Relaxed structures: amorphous Si55La30Ti10B5 oxide

A learned potential made each cell by melting and quenching, and DFT then relaxed it at 0 K.

A cell of the glass, with its volume free (B2La10O64Si19Ti4), relaxed in r2SCAN+rVV10:
99
Lattice="11.0604 0 0 0 11.0604 0 0 0 11.0604" pbc="T T T"
O 8.388 7.198 -0.001
Ti 0.074 1.888 0.066
La 3.389 3.421 0.123
Si 9.106 10.165 0.184
Ti 10.301 6.948 0.343
O 9.927 0.468 0.495
O 10.299 9.075 0.539
O 6.256 0.517 0.838
O 1.81 1.499 0.96
La 8.212 3.596 1.131
O 7.87 9.514 1.066
O 10.071 5.26 1.178
Si 7.616 7.891 1.253
Si 0.315 4.316 1.391
O 6.092 7.317 1.366
O 0.44 7.46 1.778
O 1.446 9.998 1.761
O 10.677 2.926 1.932
Si 0.178 9.025 1.97
Si 1.985 0.44 2.155
O 1.489 5.006 2.226
Si 6.594 1.13 2.318
O 5.976 2.609 2.304
O 4.059 4.354 2.255
O 3.587 0.39 2.45
O 3.497 6.914 2.375
O 4.829 9.154 2.433
O 8.176 1.355 2.484
Si 4.969 7.568 2.536
O 8.36 7.43 2.642
Si 2.957 5.424 2.734
O 7.384 4.921 2.904
O 10.405 9.499 3.309
Si 4.471 10.422 3.338
O 5.94 0.162 3.523
O 1.192 0.869 3.487
Si 8.264 6.091 3.579
La 10.024 1.534 3.853
O 9.773 5.592 3.886
O 5.506 7.024 3.973
La 5.436 3.89 4.188
O 2.919 5.188 4.359
O 0.633 3.84 4.647
O 3.774 10.017 4.696
O 8.333 10.375 4.768
Si 9.786 9.627 4.863
Si 10.255 4.552 5.043
O 7.536 6.427 5.018
O 3.059 2.636 5.137
O 9.283 3.287 5.109
Si 2.163 3.978 5.209
B 6.254 6.937 5.16
O 6.502 2.024 5.463
Ti 6.82 0.306 5.608
O 9.822 8.181 5.609
O 10.685 10.796 5.605
La 2.101 0.316 5.655
O 10.458 5.533 6.335
O 5.731 7.175 6.354
O 4.57 4.42 6.521
O 5.373 10.936 6.519
O 1.949 4.62 6.707
Si 10.14 7.109 6.824
O 2.225 9.365 6.913
O 0.836 1.983 7.14
La 4.465 8.855 7.344
O 7.813 0.165 7.377
Si 3.375 4.869 7.511
O 0.466 7.543 7.53
La 4.886 2.228 7.585
La 10.026 0.749 7.93
O 8.982 6.862 7.884
O 2.841 1.029 7.974
O 3.381 6.4 8.005
O 9.175 3.109 8.149
O 6.581 3.734 8.13
O 6.906 8.817 8.091
Si 1.225 8.881 8.116
B 1.649 1.604 8.213
O 0.179 10.034 8.491
Si 7.33 10.231 8.601
O 3.257 3.812 8.738
La 6.953 6.467 8.68
La 0.041 4.353 8.76
Si 7.838 3.36 9.045
O 2.225 8.472 9.347
O 6.061 10.965 9.333
O 0.957 1.731 9.433
O 5.026 7.68 9.561
O 8.595 10.273 9.686
Ti 3.382 7.055 9.781
O 7.474 2.024 10.047
O 0.055 6.355 10.028
O 4.877 2.038 10.105
O 7.913 4.619 10.09
Si 6.132 1.123 10.414
O 9.878 2.921 10.499
O 3.289 5.71 10.887
O 1.016 3.837 11.053

A cell of the glass, with its volume free (BLa11O64Si20Ti3), relaxed in r2SCAN+rVV10:
99
Lattice="11.239 0 0 0 11.239 0 0 0 11.239" pbc="T T T"
Si 10.366 2.406 0.044
O 5.872 3.011 0.066
La 3.348 7.376 0.055
O 2.474 0.576 0.504
O 8.935 3.009 0.608
O 5.26 11.1 0.594
O 4.349 5.165 0.759
Si 1.984 10.269 0.943
O 5.751 8.571 0.98
Si 8.844 4.581 1.072
O 0.013 1.835 1.225
Si 0.43 6.108 1.323
O 10.311 5.144 1.364
La 6.457 6.364 1.568
O 0.623 10.434 1.745
O 3.196 9.524 1.76
La 6.36 1.49 1.874
O 8.414 7.297 2.004
La 1.918 3.052 2.063
O 1.555 5.253 2.094
O 11.145 7.432 2.125
Ti 5.007 9.656 2.289
O 7.904 4.434 2.445
O 4.206 2.427 2.705
Si 9.715 7.65 2.857
O 5.826 10.923 3.146
O 8.509 1.967 3.219
La 10.588 0.115 3.403
O 5.206 8.172 3.504
O 9.614 9.082 3.594
Si 7.895 3.348 3.724
O 0.69 2.262 3.925
O 6.314 3.031 3.997
Si 4.673 2.919 4.179
O 9.657 6.579 4.155
O 4.173 4.498 4.35
O 8.421 4.269 4.934
Si 4.961 8.265 5.135
O 10.984 4.435 5.155
Si 9.637 5.32 5.153
O 0.772 10.79 5.245
Si 0.093 2.841 5.285
O 4.199 2.004 5.383
O 8.943 10.897 5.439
O 4.03 6.927 5.54
O 4.149 9.573 5.575
O 9.987 2.036 5.707
Si 3.842 5.348 5.682
La 8.704 8.593 5.802
O 6.325 8.016 6.008
O 2.368 5 6.248
Si 9.402 0.757 6.501
O 1.117 2.672 6.535
O 9.348 6.096 6.543
La 3.65 0.206 6.73
Si 0.405 10.181 6.674
O 10.88 8.742 6.781
O 4.867 4.895 6.904
Si 1.929 3.828 7.294
O 10.599 0.096 7.415
O 8.143 1.212 7.458
O 1.587 10.122 7.805
O 5.738 10.905 7.756
O 3.24 3.092 7.883
Si 4.754 3.687 8.04
O 5.845 2.569 8.068
Si 7.215 0.071 8.19
O 8.2 10.004 8.208
O 7.171 5.109 8.337
Ti 8.767 5.795 8.262
La 5.446 7.012 8.258
O 1.06 4.606 8.41
O 8.141 7.56 8.448
O 9.606 3.952 8.47
La 0.915 7.715 8.879
O 3.183 7.206 9.071
Si 10.919 4.514 9.258
O 10.409 6.068 9.345
Si 8.539 8.854 9.368
O 3.871 0.728 9.471
O 1.422 1.609 9.529
La 7.613 3.001 9.527
O 4.711 4.535 9.461
O 10.091 8.965 9.732
O 7.003 0.567 9.753
La 0.074 11.03 9.773
O 5.178 9.175 9.918
Ti 5.31 10.989 10.072
O 9.762 1.426 10.159
Si 2.742 1.475 10.383
O 5.91 7.05 10.521
O 11.168 3.691 10.614
O 7.503 8.959 10.597
B 6.158 8.45 10.795
O 1.802 9.423 10.781
O 3.249 2.921 11.013
Si 4.575 3.932 11
O 7.932 5.249 11.193
O 1.093 6.594 11.153

A cell of the glass, with its volume free (B2La10O64Si19Ti4), relaxed in r2SCAN+rVV10:
99
Lattice="11.3428 0 0 0 11.3428 0 0 0 11.3428" pbc="T T T"
O 6.537 10.691 0.236
O 1.553 4.046 0.264
B 9.428 2.484 0.426
O 10.624 3.221 0.364
Si 9.718 8.727 0.37
Si 3.15 4.398 0.501
La 9.225 5.563 0.476
O 6.663 5.725 0.726
O 3.341 5.981 0.987
O 10.408 7.505 1.096
O 0.358 11.215 1.147
O 8.541 3.103 1.312
O 9.211 9.932 1.33
O 6.466 8.007 1.682
O 3.515 3.494 1.769
La 1.243 2.339 2.205
Si 6.617 6.462 2.176
La 2.004 9.744 2.3
O 2.893 0.631 2.499
O 8.47 0.777 2.513
Si 3.644 6.411 2.535
La 7.088 10.097 2.615
Si 7.964 2.315 2.66
O 3.392 7.967 2.829
Ti 10.159 11.086 2.756
O 6.409 2.499 2.874
O 7.973 6.058 2.949
O 5.201 6.025 2.955
O 0.252 4.655 3.098
O 4.948 10.55 3.338
O 11.057 1.083 3.368
O 0.04 9.58 3.386
O 2.774 5.63 3.67
Si 3.78 0.229 3.804
O 8.848 2.99 3.88
La 4.697 3.49 4.009
Si 1.497 4.68 4.132
O 9.153 10.193 4.15
O 2.136 3.215 4.248
La 9.754 5.634 4.45
O 6.682 8.667 4.61
O 2.804 10.491 4.605
O 4.159 1.347 4.887
La 4.391 8.709 4.975
Ti 10.497 9.214 4.963
O 0.263 7.546 5.29
O 9.1 7.84 5.439
Si 8.825 2.75 5.51
O 0.918 5.3 5.529
O 7.25 2.29 5.819
O 5.26 4.909 5.787
Si 7.589 8.219 5.863
O 9.787 1.544 6.022
O 9.266 4.196 6.028
B 0.937 6.617 6
O 11.034 10.484 6.131
O 6.818 6.968 6.582
O 5.254 10.451 6.562
O 2.843 9.103 6.824
La 3.179 0.219 6.912
Si 5.562 5.96 6.919
Si 10.593 0.488 6.952
O 7.681 9.433 6.975
O 4.284 7.019 7.115
O 1.618 6.794 7.174
O 0.727 1.157 7.41
Si 6.757 2.118 7.363
Si 6.526 10.439 7.509
Si 2.861 7.714 7.607
O 5.178 2.205 7.748
O 7.175 0.58 7.816
O 7.639 3.271 8.107
O 9.85 0.107 8.292
O 5.862 5.363 8.412
O 2.772 1.919 8.721
Si 1.192 1.704 8.894
Si 6.985 4.355 9.148
O 6.249 9.966 9.072
O 2.854 7.859 9.235
O 3.482 10.497 9.174
O 0.456 3.058 9.322
Ti 4.514 2.617 9.574
O 7.953 5.405 9.846
O 0.851 0.524 9.975
La 8.52 10.955 9.979
O 6.148 3.316 10.068
Si 3.052 9.235 10.062
O 10.941 5.403 10.328
O 3.732 4.105 10.376
Ti 5.182 10.756 10.488
O 4.655 1.149 10.589
Si 0.263 4.018 10.602
La 6.349 7.41 10.586
O 10.622 9.671 10.601
O 8.464 8.268 10.764
O 1.789 9.615 11.044
Si 0.511 10.674 10.977
O 9.224 1.397 11.075
O 4.33 9.098 11.089

A cell of the glass, with its volume free (B2La12O67Si20Ti3), relaxed in r2SCAN+rVV10:
104
Lattice="11.3822 0 0 0 11.3822 0 0 0 11.3822" pbc="T T T"
O 1.959 7.341 0.289
O 5.52 10.201 0.423
B 0.113 1.384 0.516
La 3.619 5.657 0.663
O 9.02 4.372 0.801
Si 5.876 8.644 0.792
O 2.964 10.351 0.832
O 8.954 10.546 0.821
O 0.143 0.073 0.865
O 6.846 3.309 1.01
La 10.669 6.458 0.991
O 0.995 2.236 1.212
O 4.601 7.73 1.254
O 1.116 4.984 1.448
Si 10.414 10.339 1.408
O 11.098 8.876 1.481
Si 8.13 3.602 2.017
O 6.929 8.666 1.999
La 3.048 0.805 2.242
Si 1.163 3.575 2.179
La 2.151 8.639 2.209
O 2.838 3.421 2.543
La 7.448 11.065 2.503
O 8.664 2.272 2.733
O 4.557 5.418 2.843
O 5.12 0.173 2.928
O 10.19 10.876 3.006
O 7.834 4.822 3.066
O 10.253 6.122 3.262
O 1.465 10.67 3.34
O 0.318 3.39 3.515
Si 3.963 4.136 3.548
O 4.002 9.131 3.666
O 5.116 3.018 3.838
La 5.715 7.397 3.808
Si 8.884 5.673 4.042
O 1.909 6.945 4.038
Si 0.028 10.717 4.084
O 6.515 9.734 4.426
O 8.021 6.964 4.492
Ti 4.849 10.479 4.498
O 3.428 1.231 4.687
La 9.89 2.241 4.83
O 11.034 9.339 4.905
O 3.295 4.473 5.009
B 2.671 7.493 5.049
O 0.066 0.53 5.143
Si 4.807 1.987 5.074
O 9.484 4.601 5.128
O 8.471 0.332 5.159
La 0.463 5.261 5.165
O 5.982 0.927 5.334
O 3.84 7.071 5.522
O 2.068 8.577 5.76
La 8.275 8.948 6
Si 0.502 8.668 6.145
O 3.981 10.475 6.146
Si 7.296 0.523 6.267
O 0.81 2.792 6.34
O 4.654 2.853 6.439
Si 4.228 4.43 6.386
O 5.633 5.241 6.381
O 11.164 7.273 6.414
O 6.132 7.861 6.386
La 2.093 0.58 6.566
Si 6.463 6.457 7.108
O 7.075 10.592 7.117
O 7.618 1.863 7.19
O 8.032 6.325 7.208
O 0.558 9.803 7.355
O 11.107 4.765 7.502
O 3.264 4.726 7.619
La 4.077 8.687 7.619
Si 0.277 3.292 7.784
O 9.54 9.024 8.016
O 10.528 2.213 8.298
O 3.296 1.068 8.377
La 9.923 6.534 8.432
O 2.262 7.506 8.414
O 5.841 6.642 8.642
Si 10.883 9.645 8.655
Si 7.362 1.932 8.808
O 1.455 3.274 8.909
Si 2.805 4.147 9.073
O 5.869 1.457 9.156
O 10.813 11.146 9.258
O 7.564 3.442 9.405
Si 10.129 1.2 9.513
Si 4.282 1.615 9.491
O 8.52 1.061 9.551
O 0.072 8.557 9.69
O 3.92 9.752 9.694
O 3.95 3.213 9.781
Ti 1.423 7.142 9.914
O 2.601 5.414 10.019
Si 6.583 6.635 10.095
O 11.331 6.021 10.2
O 8.124 6.088 10.186
O 6.448 8.072 10.753
O 4.069 0.834 10.931
O 10.733 1.863 10.881
Ti 7.496 4.323 10.98
O 5.895 5.435 10.987
Si 4.086 10.546 11.046

A cell of the glass, with its volume free (B2La10O64Si19Ti4), relaxed in r2SCAN+rVV10:
99
Lattice="11.191 0 0 0 11.191 0 0 0 11.191" pbc="T T T"
O 9.201 0.578 0.149
La 10.909 9.921 0.149
O 4.78 5.318 0.402
O 0.309 7.278 0.47
O 2.821 8.079 0.575
Si 1.939 1.285 0.875
La 4.555 9.896 0.867
O 0.321 1.335 0.972
O 7.875 3.195 1.114
O 6.776 8.793 1.144
O 2.302 5.109 1.329
O 2.38 11.016 1.459
O 5.008 1.288 1.62
Ti 1.841 6.943 1.561
Si 3.913 5.106 1.732
O 2.525 2.381 1.894
O 9.107 8.627 2.473
O 0.154 10.048 2.514
Si 4.083 2.198 2.576
Si 8.336 3.559 2.599
O 4.441 3.813 2.563
O 3.906 6.449 2.632
Si 7.465 8.644 2.571
O 9.925 3.606 2.805
O 7.657 5.019 2.912
O 1.854 8.229 3.097
O 0.703 6.263 3.191
O 3.954 9.667 3.212
Ti 2.174 10.113 3.179
La 0.746 3.9 3.429
Si 10.249 9.324 3.434
O 7.097 9.964 3.447
O 6.846 7.404 3.46
O 7.688 2.527 3.696
B 0.936 7.428 3.978
O 3.775 1.669 4.053
Si 7.129 5.927 4.09
O 9.518 10.505 4.343
O 10.977 8.261 4.415
La 4.154 7.73 4.49
O 5.666 5.443 4.73
Si 7.92 10.43 4.773
O 1.968 10.56 4.866
Si 7.266 2.152 5.198
O 1.799 7.154 5.151
O 7.125 0.539 5.255
O 8.167 5.913 5.337
O 0.427 1.764 5.45
O 5.833 2.883 5.538
O 0.206 4.114 5.816
O 7.991 9.219 5.825
Si 5.478 4.392 6.001
La 3.634 0.816 6.199
B 0.029 2.807 6.185
O 5.629 8.088 6.189
O 8.318 2.618 6.308
La 0.106 10.723 6.446
O 3.945 4.402 6.559
Si 1.327 7.279 6.696
Si 7.931 5.722 6.944
Si 6.991 8.519 6.886
O 0.024 6.394 6.959
O 6.511 4.923 7.121
O 9.389 0.374 7.212
O 1.206 8.722 7.34
O 2.689 6.587 7.417
O 10.572 2.738 7.484
O 5.408 0.787 7.565
Si 9.077 1.898 7.597
O 7.785 7.234 7.555
O 1.829 0.765 7.837
Ti 11.039 4.836 7.826
O 9.063 4.946 7.757
Si 3.068 5.019 7.82
O 3.803 9.938 7.785
O 1.671 4.297 8.08
O 6.872 9.501 8.171
Ti 5.305 10.524 8.577
O 8.343 2.171 8.986
O 4.006 5.172 9.118
La 2.938 8.292 9.26
Si 1.56 0.533 9.392
O 10.88 5.76 9.511
O 11.141 0.782 9.706
O 6.495 5.928 9.753
O 1.69 10.185 9.941
O 9.904 8.373 9.968
O 5.004 8.703 9.991
O 5.939 3.446 10.09
Si 5.296 4.909 10.113
La 7.295 7.988 10.115
La 8.435 4.328 10.16
O 5.33 0.031 10.289
O 2.381 1.448 10.5
Si 10.339 6.894 10.559
O 10.32 3.179 10.695
Si 10.383 1.632 10.945
La 6.815 1.532 11.059
O 8.931 6.381 11.174

A cell of the glass, with its volume free (B2La10O62Si19Ti3), relaxed in r2SCAN+rVV10:
96
Lattice="10.8439 0 0 0 10.8439 0 0 0 10.8439" pbc="T T T"
O 10.549 2.849 0.015
Si 2.942 1.008 0.194
Si 7.401 8.485 0.236
O 8.537 9.645 0.246
O 0.94 7.577 0.347
O 10.548 5.265 0.53
La 6.262 2.684 0.563
Si 5.171 10.17 0.578
O 3.703 2.368 0.748
O 8.526 1.334 0.891
O 10.677 0.066 1.291
Si 0.288 3.775 1.321
Si 10.715 6.713 1.277
Si 9.056 10.67 1.373
O 5.894 0.403 1.504
O 1.76 4.549 1.48
La 3.495 7.091 1.51
O 4.293 9.186 1.477
O 2.437 0.246 1.584
O 9.329 7.384 1.576
O 6.737 7.944 1.581
O 1.141 2.364 2.085
Ti 3.102 3.436 2.131
Si 1.007 0.733 2.17
O 4.203 4.935 2.337
O 10.049 3.895 2.549
O 6.667 3.774 2.592
O 0.657 6.632 2.753
O 8.659 10.164 2.823
La 7.978 7.393 3.422
O 4.063 2.79 3.57
O 0.766 0.298 3.738
Ti 5.414 4.124 3.684
O 4.384 7.799 3.671
La 5.094 10.351 3.65
O 1.668 8.707 3.769
Si 10.21 4.178 4.119
Si 0.557 7.58 4.082
O 7.022 1.093 4.166
O 0.992 4.388 4.466
O 5.96 5.861 4.548
O 9.987 8.21 4.515
O 9.219 5.36 4.607
Si 1.697 10.09 4.683
O 6.851 9.18 4.816
O 3.173 10.61 4.771
La 9.242 0.198 4.853
O 9.808 2.774 4.904
Si 4.664 6.815 4.882
O 3.413 5.745 5.061
O 6.256 3.409 5.381
Si 6.553 1.823 5.492
Si 1.89 5.314 5.462
O 1.03 6.728 5.455
O 5.216 1.082 6.033
O 0.842 9.804 6.031
O 5.108 7.703 6.24
Si 6.639 8.478 6.25
B 10.177 2.745 6.301
O 7.779 7.329 6.309
La 7.723 4.916 6.486
O 7.781 1.589 6.592
O 10.809 1.663 6.727
O 2.022 4.51 6.853
O 9.8 3.842 7.022
La 10.057 7.956 7.048
O 8.941 10.126 7.045
O 6.537 9.484 7.514
Si 4.621 1.225 7.567
O 3.908 2.688 7.69
O 3.517 0.069 7.751
Ti 7.785 0.333 7.987
Si 3.125 4.068 8.044
O 4.241 5.264 8.057
La 1.001 0.179 8.206
O 8.914 6.046 8.368
O 5.993 1.061 8.493
O 6.582 5.944 8.632
O 0.819 6.796 8.608
La 4.396 8.898 8.578
La 0.059 4.615 8.993
B 7.811 6.457 9.047
O 10.65 9.081 9.056
O 9.127 1.051 9.173
O 2.206 4.012 9.328
Si 5.121 5.622 9.405
O 2.317 8.915 9.411
Si 0.965 8.077 9.602
O 1.776 1.226 10.018
O 7.879 7.418 9.981
O 8.096 3.31 10.056
O 4.508 6.949 10.108
O 4.15 0.096 10.402
Si 9.116 2.142 10.415
O 5.277 4.41 10.392
O 6.133 9.36 10.36
